Relaxed structures from a DFT study of these cases:
- a 2-atom Mo cluster on Pt(111)
- a single Mo adatom on Pt(111)
- a 3-atom Mo cluster on Pt(111)
- a 4-atom Mo cluster on Pt(111)
- a 5-atom Mo cluster on Pt(111)
- a 6-atom Mo cluster on Pt(111)

They can include metastable forms and reference structures, such as a clean host or a free molecule. Learned potentials proposed many of the starting structures, and made any amorphous part.

A slab (Mo6Pt64, net moment 2.5 μB), relaxed in r2SCAN+rVV10 with the first 32 atoms held:
70
Lattice="11.1036 0 0 5.5518 9.616 0 0 0 25.3" pbc="T T F"
Pt 1.388 0.801 2
Pt 4.164 0.801 2
Pt 6.94 0.801 2
Pt 9.716 0.801 2
Pt 2.776 3.205 2
Pt 5.552 3.205 2
Pt 8.328 3.205 2
Pt 11.104 3.205 2
Pt 4.164 5.609 2
Pt 6.94 5.609 2
Pt 9.716 5.609 2
Pt 12.492 5.609 2
Pt 5.552 8.013 2
Pt 8.328 8.013 2
Pt 11.104 8.013 2
Pt 13.879 8.013 2
Pt 2.776 1.603 4.266
Pt 5.552 1.603 4.266
Pt 8.328 1.603 4.266
Pt 11.104 1.603 4.266
Pt 4.164 4.007 4.266
Pt 6.94 4.007 4.266
Pt 9.716 4.007 4.266
Pt 12.492 4.007 4.266
Pt 5.552 6.411 4.266
Pt 8.328 6.411 4.266
Pt 11.104 6.411 4.266
Pt 13.879 6.411 4.266
Pt 6.94 8.815 4.266
Pt 9.716 8.815 4.266
Pt 12.492 8.815 4.266
Pt 15.267 8.815 4.266
Pt 2.766 0.006 6.508
Pt 8.315 0.023 6.545
Pt 11.07 0.01 6.533
Pt 4.153 2.432 6.529
Pt 9.688 2.411 6.548
Pt 12.472 2.431 6.514
Pt 5.548 4.799 6.541
Pt 8.312 4.814 6.536
Pt 11.086 4.829 6.534
Pt 13.873 4.839 6.533
Pt 4.181 7.239 6.536
Pt 9.7 7.226 6.549
Pt 12.489 7.206 6.535
Pt 11.12 9.599 6.506
Pt 6.914 2.399 6.567
Pt 6.925 7.229 6.562
Pt 1.352 0.831 8.726
Pt 4.203 0.819 8.71
Pt 2.792 3.34 8.838
Pt 10.996 3.295 8.805
Pt 4.192 5.68 8.836
Pt 13.884 8.008 8.833
Pt 6.955 0.778 8.942
Pt 9.631 0.789 8.946
Pt 8.277 3.23 8.869
Pt 6.911 5.602 8.854
Pt 9.665 5.637 8.863
Pt 8.297 7.96 8.897
Pt 11.146 7.961 8.906
Pt 5.561 3.256 8.968
Pt 12.483 5.645 8.957
Pt 5.539 8.034 9.011
Mo 2.835 1.655 10.841
Mo 11.187 1.602 10.889
Mo 12.354 3.64 10.912
Mo 9.889 8.943 10.926
Mo 7.149 9.174 10.948
Mo 5.407 1.263 10.97

A slab (Mo6Pt64, net moment 1.6 μB), relaxed in r2SCAN+rVV10 with the first 32 atoms held:
70
Lattice="11.1036 0 0 5.5518 9.616 0 0 0 25.3" pbc="T T F"
Pt 1.388 0.801 2
Pt 4.164 0.801 2
Pt 6.94 0.801 2
Pt 9.716 0.801 2
Pt 2.776 3.205 2
Pt 5.552 3.205 2
Pt 8.328 3.205 2
Pt 11.104 3.205 2
Pt 4.164 5.609 2
Pt 6.94 5.609 2
Pt 9.716 5.609 2
Pt 12.492 5.609 2
Pt 5.552 8.013 2
Pt 8.328 8.013 2
Pt 11.104 8.013 2
Pt 13.879 8.013 2
Pt 2.776 1.603 4.266
Pt 5.552 1.603 4.266
Pt 8.328 1.603 4.266
Pt 11.104 1.603 4.266
Pt 4.164 4.007 4.266
Pt 6.94 4.007 4.266
Pt 9.716 4.007 4.266
Pt 12.492 4.007 4.266
Pt 5.552 6.411 4.266
Pt 8.328 6.411 4.266
Pt 11.104 6.411 4.266
Pt 13.879 6.411 4.266
Pt 6.94 8.815 4.266
Pt 9.716 8.815 4.266
Pt 12.492 8.815 4.266
Pt 15.267 8.815 4.266
Pt 0.019 0.005 6.53
Pt 1.381 2.386 6.535
Pt 4.188 2.377 6.517
Pt 9.714 2.399 6.522
Pt 2.798 4.799 6.502
Pt 8.351 4.817 6.536
Pt 11.108 4.79 6.532
Pt 4.177 7.217 6.537
Pt 6.951 7.209 6.518
Pt 12.515 7.223 6.524
Pt 11.114 9.585 6.55
Pt 13.879 9.615 6.532
Pt 6.935 2.4 6.551
Pt 5.563 4.796 6.562
Pt 9.744 7.196 6.571
Pt 8.335 9.604 6.553
Pt 2.81 3.135 8.733
Pt 12.54 5.617 8.71
Pt 4.179 0.646 8.834
Pt 9.724 0.797 8.834
Pt 8.332 3.205 8.831
Pt 6.997 5.635 8.849
Pt 5.595 8.045 8.845
Pt 6.976 0.805 8.919
Pt 11.027 3.149 8.894
Pt 5.592 3.276 8.94
Pt 9.706 5.585 8.942
Pt 4.251 5.696 8.879
Pt 8.32 7.96 8.859
Pt 13.923 8.087 8.933
Pt 1.374 0.754 8.955
Pt 11.146 7.992 8.951
Mo 12.39 4.028 10.831
Mo 5.342 1.617 10.882
Mo 3.825 4.102 10.9
Mo 3.077 1.763 10.955
Mo 11.452 6.259 10.977
Mo 13.667 6.476 10.963

A slab (Mo6Pt64), relaxed in r2SCAN+rVV10 with the first 32 atoms held:
70
Lattice="11.1036 0 0 5.5518 9.616 0 0 0 25.3" pbc="T T F"
Pt 1.388 0.801 2
Pt 4.164 0.801 2
Pt 6.94 0.801 2
Pt 9.716 0.801 2
Pt 2.776 3.205 2
Pt 5.552 3.205 2
Pt 8.328 3.205 2
Pt 11.104 3.205 2
Pt 4.164 5.609 2
Pt 6.94 5.609 2
Pt 9.716 5.609 2
Pt 12.492 5.609 2
Pt 5.552 8.013 2
Pt 8.328 8.013 2
Pt 11.104 8.013 2
Pt 13.879 8.013 2
Pt 2.776 1.603 4.266
Pt 5.552 1.603 4.266
Pt 8.328 1.603 4.266
Pt 11.104 1.603 4.266
Pt 4.164 4.007 4.266
Pt 6.94 4.007 4.266
Pt 9.716 4.007 4.266
Pt 12.492 4.007 4.266
Pt 5.552 6.411 4.266
Pt 8.328 6.411 4.266
Pt 11.104 6.411 4.266
Pt 13.879 6.411 4.266
Pt 6.94 8.815 4.266
Pt 9.716 8.815 4.266
Pt 12.492 8.815 4.266
Pt 15.267 8.815 4.266
Pt 5.548 0.009 6.536
Pt 1.412 2.391 6.516
Pt 4.161 2.406 6.532
Pt 6.93 2.402 6.535
Pt 9.695 2.375 6.516
Pt 2.799 4.794 6.515
Pt 5.554 4.826 6.537
Pt 8.295 4.805 6.528
Pt 11.084 4.819 6.465
Pt 9.702 7.243 6.528
Pt 12.506 7.245 6.517
Pt 8.313 9.606 6.537
Pt 11.078 0.008 6.565
Pt 6.919 7.225 6.561
Pt 15.247 7.23 6.565
Pt 13.887 9.612 6.59
Pt 11.105 3.17 8.684
Pt 9.705 5.614 8.728
Pt 12.523 5.622 8.684
Pt 4.137 0.832 8.844
Pt 6.921 0.81 8.847
Pt 5.513 3.212 8.844
Pt 1.367 0.787 8.852
Pt 8.264 3.142 8.862
Pt 4.166 5.633 8.852
Pt 6.861 5.641 8.913
Pt 5.499 8.043 8.876
Pt 8.26 8.066 8.915
Pt 11.124 8.098 8.864
Pt 9.694 0.802 9.044
Pt 2.803 3.189 8.967
Pt 13.866 8.028 9.044
Mo 12.265 4.136 10.851
Mo 8.466 4.886 10.9
Mo 9.716 7.049 10.901
Mo 10.091 3.085 10.995
Mo 12.087 6.543 10.995
Mo 10.274 5.281 12.481

A slab (Mo6Pt64), relaxed in r2SCAN+rVV10 with the first 32 atoms held:
70
Lattice="11.1036 0 0 5.5518 9.616 0 0 0 25.3" pbc="T T F"
Pt 1.388 0.801 2
Pt 4.164 0.801 2
Pt 6.94 0.801 2
Pt 9.716 0.801 2
Pt 2.776 3.205 2
Pt 5.552 3.205 2
Pt 8.328 3.205 2
Pt 11.104 3.205 2
Pt 4.164 5.609 2
Pt 6.94 5.609 2
Pt 9.716 5.609 2
Pt 12.492 5.609 2
Pt 5.552 8.013 2
Pt 8.328 8.013 2
Pt 11.104 8.013 2
Pt 13.879 8.013 2
Pt 2.776 1.603 4.266
Pt 5.552 1.603 4.266
Pt 8.328 1.603 4.266
Pt 11.104 1.603 4.266
Pt 4.164 4.007 4.266
Pt 6.94 4.007 4.266
Pt 9.716 4.007 4.266
Pt 12.492 4.007 4.266
Pt 5.552 6.411 4.266
Pt 8.328 6.411 4.266
Pt 11.104 6.411 4.266
Pt 13.879 6.411 4.266
Pt 6.94 8.815 4.266
Pt 9.716 8.815 4.266
Pt 12.492 8.815 4.266
Pt 15.267 8.815 4.266
Pt 0.001 0.002 6.542
Pt 2.793 0.033 6.534
Pt 8.32 0.007 6.536
Pt 1.39 2.409 6.54
Pt 2.776 4.807 6.539
Pt 5.528 4.777 6.523
Pt 8.342 4.79 6.477
Pt 11.151 4.785 6.52
Pt 4.167 7.214 6.545
Pt 6.918 7.232 6.496
Pt 9.738 7.215 6.485
Pt 5.548 0.004 6.561
Pt 4.182 2.395 6.571
Pt 6.935 2.409 6.562
Pt 9.727 2.402 6.555
Pt 12.501 7.207 6.556
Pt 6.916 5.584 8.677
Pt 9.735 5.601 8.688
Pt 8.344 8.038 8.716
Pt 1.383 0.833 8.841
Pt 2.796 3.197 8.844
Pt 4.136 5.601 8.849
Pt 6.939 0.806 8.865
Pt 9.716 0.791 8.853
Pt 8.294 3.133 8.876
Pt 13.888 8.023 8.851
Pt 5.487 8.055 8.93
Pt 11.149 8.088 8.881
Pt 4.173 0.823 9.019
Pt 5.545 3.197 9.04
Pt 11.12 3.174 8.959
Pt 12.539 5.613 8.953
Mo 9.633 4.264 10.907
Mo 10.867 6.315 10.887
Mo 7.012 7.106 10.858
Mo 7.269 4.619 10.983
Mo 9.367 8.188 11.027
Mo 8.623 6.331 12.442

A slab (Mo6Pt64, net moment 0.1 μB), relaxed in r2SCAN+rVV10 with the first 32 atoms held:
70
Lattice="11.1036 0 0 5.5518 9.616 0 0 0 25.3" pbc="T T F"
Pt 1.388 0.801 2
Pt 4.164 0.801 2
Pt 6.94 0.801 2
Pt 9.716 0.801 2
Pt 2.776 3.205 2
Pt 5.552 3.205 2
Pt 8.328 3.205 2
Pt 11.104 3.205 2
Pt 4.164 5.609 2
Pt 6.94 5.609 2
Pt 9.716 5.609 2
Pt 12.492 5.609 2
Pt 5.552 8.013 2
Pt 8.328 8.013 2
Pt 11.104 8.013 2
Pt 13.879 8.013 2
Pt 2.776 1.603 4.266
Pt 5.552 1.603 4.266
Pt 8.328 1.603 4.266
Pt 11.104 1.603 4.266
Pt 4.164 4.007 4.266
Pt 6.94 4.007 4.266
Pt 9.716 4.007 4.266
Pt 12.492 4.007 4.266
Pt 5.552 6.411 4.266
Pt 8.328 6.411 4.266
Pt 11.104 6.411 4.266
Pt 13.879 6.411 4.266
Pt 6.94 8.815 4.266
Pt 9.716 8.815 4.266
Pt 12.492 8.815 4.266
Pt 15.267 8.815 4.266
Pt 8.291 0.01 6.506
Pt 4.18 2.391 6.515
Pt 12.445 2.391 6.51
Pt 13.88 4.827 6.509
Pt 4.161 7.204 6.54
Pt 6.923 7.203 6.532
Pt 9.706 7.162 6.537
Pt 12.469 7.194 6.522
Pt 8.34 9.61 6.518
Pt 11.081 9.606 6.535
Pt 16.626 9.588 6.503
Pt 6.933 2.431 6.57
Pt 9.683 2.425 6.564
Pt 5.543 4.802 6.559
Pt 8.314 4.801 6.579
Pt 11.078 4.788 6.569
Pt 2.741 3.209 8.664
Pt 1.401 0.67 8.761
Pt 6.884 0.798 8.828
Pt 9.64 0.777 8.761
Mo 11.123 3.176 8.772
Pt 8.346 7.949 8.798
Pt 11.079 8.023 8.832
Pt 13.853 8.011 8.784
Pt 4.169 0.756 8.932
Pt 5.558 3.235 8.93
Pt 4.2 5.647 8.922
Pt 6.952 5.615 8.864
Pt 12.451 5.672 8.863
Pt 5.538 7.958 8.907
Pt 8.273 3.236 9.026
Pt 9.706 5.567 9.001
Mo 1.472 2.248 10.817
Mo 9.834 2.471 10.804
Mo 3.937 2.701 10.91
Mo 11.258 4.506 10.895
Mo 2.864 4.648 10.897
Pt 11.045 0.234 10.991

A slab (Mo6Pt64), relaxed in RPBE with the first 32 atoms held:
70
Lattice="11.2939 0 0 5.6469 9.7808 0 0 0 25.7336" pbc="T T F"
Pt 1.412 0.815 2.034
Pt 4.235 0.815 2.034
Pt 7.059 0.815 2.034
Pt 9.883 0.815 2.034
Pt 2.824 3.26 2.034
Pt 5.647 3.26 2.034
Pt 8.471 3.26 2.034
Pt 11.294 3.26 2.034
Pt 4.235 5.705 2.034
Pt 7.059 5.705 2.034
Pt 9.883 5.705 2.034
Pt 12.706 5.705 2.034
Pt 5.647 8.15 2.034
Pt 8.471 8.15 2.034
Pt 11.294 8.15 2.034
Pt 14.117 8.15 2.034
Pt 2.824 1.631 4.339
Pt 5.647 1.631 4.339
Pt 8.471 1.631 4.339
Pt 11.294 1.631 4.339
Pt 4.235 4.076 4.339
Pt 7.059 4.076 4.339
Pt 9.883 4.076 4.339
Pt 12.706 4.076 4.339
Pt 5.647 6.521 4.339
Pt 8.471 6.521 4.339
Pt 11.294 6.521 4.339
Pt 14.117 6.521 4.339
Pt 7.059 8.966 4.339
Pt 9.883 8.966 4.339
Pt 12.706 8.966 4.339
Pt 15.529 8.966 4.339
Pt 2.82 0.006 6.615
Pt 11.265 0.011 6.639
Pt 4.226 2.471 6.639
Pt 12.69 2.473 6.624
Pt 5.646 4.88 6.646
Pt 8.458 4.895 6.638
Pt 11.282 4.909 6.644
Pt 14.113 4.918 6.641
Pt 12.706 7.33 6.646
Pt 4.255 7.365 6.643
Pt 11.314 9.762 6.614
Pt 8.459 0.022 6.658
Pt 7.035 2.435 6.673
Pt 9.862 2.448 6.659
Pt 7.047 7.356 6.67
Pt 9.871 7.351 6.658
Pt 1.383 0.842 8.86
Pt 4.286 0.832 8.855
Pt 8.424 3.28 9.002
Pt 2.849 3.402 8.993
Pt 11.187 3.354 8.966
Pt 7.036 5.694 8.99
Pt 9.835 5.73 8.995
Pt 4.273 5.779 8.972
Pt 8.449 8.092 9.048
Pt 14.128 8.142 8.976
Pt 7.078 0.785 9.107
Pt 9.804 0.8 9.108
Pt 5.665 3.306 9.114
Pt 12.702 5.736 9.108
Pt 11.342 8.092 9.07
Pt 5.645 8.172 9.167
Mo 2.883 1.668 11.004
Mo 5.488 1.272 11.148
Mo 11.412 1.605 11.069
Mo 12.579 3.66 11.09
Mo 10.051 9.11 11.099
Mo 7.282 9.349 11.121

A slab (Mo6Pt64), relaxed in PBEsol with the first 32 atoms held:
70
Lattice="11.0829 0 0 5.5415 9.5981 0 0 0 25.2529" pbc="T T F"
Pt 1.386 0.799 1.996
Pt 4.156 0.799 1.996
Pt 6.927 0.799 1.996
Pt 9.698 0.799 1.996
Pt 2.771 3.199 1.996
Pt 5.542 3.199 1.996
Pt 8.312 3.199 1.996
Pt 11.083 3.199 1.996
Pt 4.156 5.599 1.996
Pt 6.927 5.599 1.996
Pt 9.698 5.599 1.996
Pt 12.469 5.599 1.996
Pt 5.542 7.998 1.996
Pt 8.312 7.998 1.996
Pt 11.083 7.998 1.996
Pt 13.853 7.998 1.996
Pt 2.771 1.6 4.258
Pt 5.542 1.6 4.258
Pt 8.312 1.6 4.258
Pt 11.083 1.6 4.258
Pt 4.156 4 4.258
Pt 6.927 4 4.258
Pt 9.698 4 4.258
Pt 12.469 4 4.258
Pt 5.542 6.399 4.258
Pt 8.312 6.399 4.258
Pt 11.083 6.399 4.258
Pt 13.853 6.399 4.258
Pt 6.927 8.799 4.258
Pt 9.698 8.799 4.258
Pt 12.469 8.799 4.258
Pt 15.239 8.799 4.258
Pt 8.309 0.014 6.53
Pt 11.064 0.002 6.515
Pt 4.158 2.42 6.51
Pt 6.915 2.387 6.548
Pt 9.685 2.396 6.53
Pt 12.463 2.421 6.499
Pt 5.551 4.785 6.524
Pt 8.31 4.797 6.518
Pt 11.079 4.812 6.518
Pt 13.86 4.821 6.514
Pt 4.183 7.218 6.518
Pt 6.925 7.208 6.546
Pt 9.695 7.203 6.533
Pt 12.476 7.187 6.519
Pt 8.315 9.594 6.489
Pt 11.109 9.575 6.491
Pt 1.378 0.821 8.696
Pt 4.208 0.806 8.683
Pt 8.288 3.204 8.834
Pt 2.817 3.321 8.814
Pt 11 3.27 8.782
Pt 6.928 5.577 8.821
Pt 9.675 5.607 8.828
Pt 4.21 5.653 8.802
Pt 13.882 7.977 8.799
Pt 6.959 0.758 8.914
Pt 9.641 0.768 8.908
Pt 5.577 3.229 8.931
Pt 12.484 5.616 8.915
Pt 8.313 7.933 8.868
Pt 11.145 7.934 8.88
Pt 5.559 8.005 8.97
Mo 2.842 1.638 10.814
Mo 5.406 1.272 10.924
Mo 11.192 1.577 10.855
Mo 12.359 3.615 10.879
Mo 9.864 8.924 10.881
Mo 7.148 9.147 10.914

A slab (Mo6Pt64), relaxed in RPBE with the first 32 atoms held:
70
Lattice="11.2939 0 0 5.6469 9.7808 0 0 0 25.7336" pbc="T T F"
Pt 1.412 0.815 2.034
Pt 4.235 0.815 2.034
Pt 7.059 0.815 2.034
Pt 9.883 0.815 2.034
Pt 2.824 3.26 2.034
Pt 5.647 3.26 2.034
Pt 8.471 3.26 2.034
Pt 11.294 3.26 2.034
Pt 4.235 5.705 2.034
Pt 7.059 5.705 2.034
Pt 9.883 5.705 2.034
Pt 12.706 5.705 2.034
Pt 5.647 8.15 2.034
Pt 8.471 8.15 2.034
Pt 11.294 8.15 2.034
Pt 14.117 8.15 2.034
Pt 2.824 1.631 4.339
Pt 5.647 1.631 4.339
Pt 8.471 1.631 4.339
Pt 11.294 1.631 4.339
Pt 4.235 4.076 4.339
Pt 7.059 4.076 4.339
Pt 9.883 4.076 4.339
Pt 12.706 4.076 4.339
Pt 5.647 6.521 4.339
Pt 8.471 6.521 4.339
Pt 11.294 6.521 4.339
Pt 14.117 6.521 4.339
Pt 7.059 8.966 4.339
Pt 9.883 8.966 4.339
Pt 12.706 8.966 4.339
Pt 15.529 8.966 4.339
Pt 5.644 0.006 6.645
Pt 1.434 2.434 6.624
Pt 4.23 2.449 6.638
Pt 7.053 2.446 6.645
Pt 9.864 2.42 6.628
Pt 2.845 4.878 6.624
Pt 5.653 4.906 6.643
Pt 8.443 4.887 6.637
Pt 11.277 4.901 6.58
Pt 9.873 7.362 6.637
Pt 12.719 7.366 6.628
Pt 8.46 9.77 6.643
Pt 11.271 0.008 6.667
Pt 7.045 7.345 6.668
Pt 15.511 7.352 6.666
Pt 14.124 9.778 6.69
Pt 11.306 3.219 8.843
Pt 12.75 5.717 8.841
Pt 9.88 5.708 8.878
Pt 1.399 0.797 8.988
Pt 7.041 0.827 8.986
Pt 4.209 0.852 8.984
Pt 8.408 3.196 9.026
Pt 5.604 3.266 8.984
Pt 4.246 5.728 8.988
Pt 5.6 8.179 9.008
Pt 11.318 8.238 9.026
Pt 2.845 3.249 9.128
Pt 6.982 5.734 9.066
Pt 8.409 8.204 9.067
Pt 9.864 0.817 9.169
Pt 14.108 8.167 9.169
Mo 12.452 4.223 11.036
Mo 8.616 4.986 11.067
Mo 9.874 7.163 11.069
Mo 10.259 3.177 11.181
Mo 12.261 6.644 11.178
Mo 10.45 5.377 12.683

A slab (Mo6Pt64), relaxed in PBEsol with the first 32 atoms held:
70
Lattice="11.0829 0 0 5.5415 9.5981 0 0 0 25.2529" pbc="T T F"
Pt 1.386 0.799 1.996
Pt 4.156 0.799 1.996
Pt 6.927 0.799 1.996
Pt 9.698 0.799 1.996
Pt 2.771 3.199 1.996
Pt 5.542 3.199 1.996
Pt 8.312 3.199 1.996
Pt 11.083 3.199 1.996
Pt 4.156 5.599 1.996
Pt 6.927 5.599 1.996
Pt 9.698 5.599 1.996
Pt 12.469 5.599 1.996
Pt 5.542 7.998 1.996
Pt 8.312 7.998 1.996
Pt 11.083 7.998 1.996
Pt 13.853 7.998 1.996
Pt 2.771 1.6 4.258
Pt 5.542 1.6 4.258
Pt 8.312 1.6 4.258
Pt 11.083 1.6 4.258
Pt 4.156 4 4.258
Pt 6.927 4 4.258
Pt 9.698 4 4.258
Pt 12.469 4 4.258
Pt 5.542 6.399 4.258
Pt 8.312 6.399 4.258
Pt 11.083 6.399 4.258
Pt 13.853 6.399 4.258
Pt 6.927 8.799 4.258
Pt 9.698 8.799 4.258
Pt 12.469 8.799 4.258
Pt 15.239 8.799 4.258
Pt 5.54 0.007 6.52
Pt 11.064 0.007 6.543
Pt 1.408 2.388 6.502
Pt 4.153 2.402 6.515
Pt 6.921 2.398 6.52
Pt 9.68 2.375 6.503
Pt 2.793 4.786 6.502
Pt 5.545 4.813 6.521
Pt 8.283 4.794 6.512
Pt 11.069 4.808 6.454
Pt 6.913 7.207 6.543
Pt 9.688 7.227 6.512
Pt 12.481 7.227 6.503
Pt 15.224 7.213 6.543
Pt 8.303 9.589 6.521
Pt 13.862 9.594 6.564
Pt 11.088 3.167 8.675
Pt 9.699 5.599 8.7
Pt 12.499 5.612 8.675
Pt 1.373 0.788 8.818
Pt 4.137 0.828 8.811
Pt 6.912 0.809 8.813
Pt 8.257 3.139 8.844
Pt 5.508 3.203 8.811
Pt 4.161 5.617 8.818
Pt 5.5 8.023 8.833
Pt 11.108 8.077 8.844
Pt 2.798 3.184 8.93
Pt 6.855 5.626 8.883
Pt 8.253 8.048 8.883
Pt 9.683 0.799 8.975
Pt 13.848 8.012 8.976
Mo 12.257 4.122 10.827
Mo 8.452 4.892 10.855
Mo 9.688 7.033 10.855
Mo 10.077 3.095 10.982
Mo 12.057 6.524 10.981
Mo 10.302 5.25 12.443
